Relaxed point defects in CdMg2Se3 (C2/m)

Each is one defect in a periodic cell, named by the atoms that it adds and removes. Nearby atoms may have rearranged, and its site needn't be the most stable one. Unless it was free, the lattice is the bulk crystal's, which may come from another functional.

One Se vacancy (Cd10Mg20Se29), relaxed in r2SCAN+rVV10:
59
Lattice="-9.0335 0 6.3865 -7.9021 5.8678 -6.383 -15.8042 0 -12.766" pbc="T T T"
Mg -21.375 3.737 -15.849
Se -23.679 3.971 -14.511
Cd -25.988 3.904 -12.761
Cd -19.147 3.909 -12.803
Cd -15.405 1.388 -12.225
Se -21.478 3.933 -11.157
Se -14.733 3.909 -11.168
Se -28.357 3.983 -11.151
Se -18.059 1.908 -11.142
Mg -20.347 1.979 -9.601
Mg -23.748 3.876 -9.56
Mg -16.953 3.886 -9.611
Mg -17.091 0 -9.511
Mg -13.473 2.131 -9.466
Se -12.548 0 -8.09
Se -15.777 1.896 -8.128
Se -25.987 3.957 -8.077
Se -19.244 0 -8.003
Se -22.59 1.919 -8.022
Se -19.18 3.937 -8.05
Se -12.396 3.996 -7.995
Mg -21.395 0 -6.482
Mg -14.686 0 -6.416
Cd -18.086 1.964 -6.378
Cd -11.245 1.959 -6.42
Cd -21.467 3.925 -6.401
Cd -14.696 3.93 -6.394
Cd -7.503 4.48 -5.842
Se -16.89 0 -4.822
Se -10.145 0 -4.78
Se -20.455 1.885 -4.768
Se -13.576 1.935 -4.774
Se -6.831 1.959 -4.785
Se -16.976 3.938 -4.789
Se -10.157 3.96 -4.759
Mg -19.181 0 -3.167
Mg -12.445 0 -3.226
Mg -5.657 0 -3.228
Mg -15.846 1.992 -3.177
Mg -9.051 1.982 -3.228
Mg -12.445 3.889 -3.218
Mg -19.15 3.914 -3.127
Se -14.732 0 -1.666
Se -7.956 0 -1.669
Se -18.084 1.911 -1.694
Se -11.278 1.931 -1.667
Se -4.494 1.872 -1.612
Se -14.687 3.949 -1.639
Mg -16.998 0 -0.101
Mg -10.191 0 -0.03
Mg -3.317 0 0.01
Cd -13.565 1.943 -0.018
Cd -6.794 1.938 -0.011
Se -12.396 0 1.623
Se -5.621 0 1.633
Se -9.074 1.93 1.594
Mg -7.947 0 3.221
Mg -11.247 1.954 3.256
Se -10.205 0 4.726
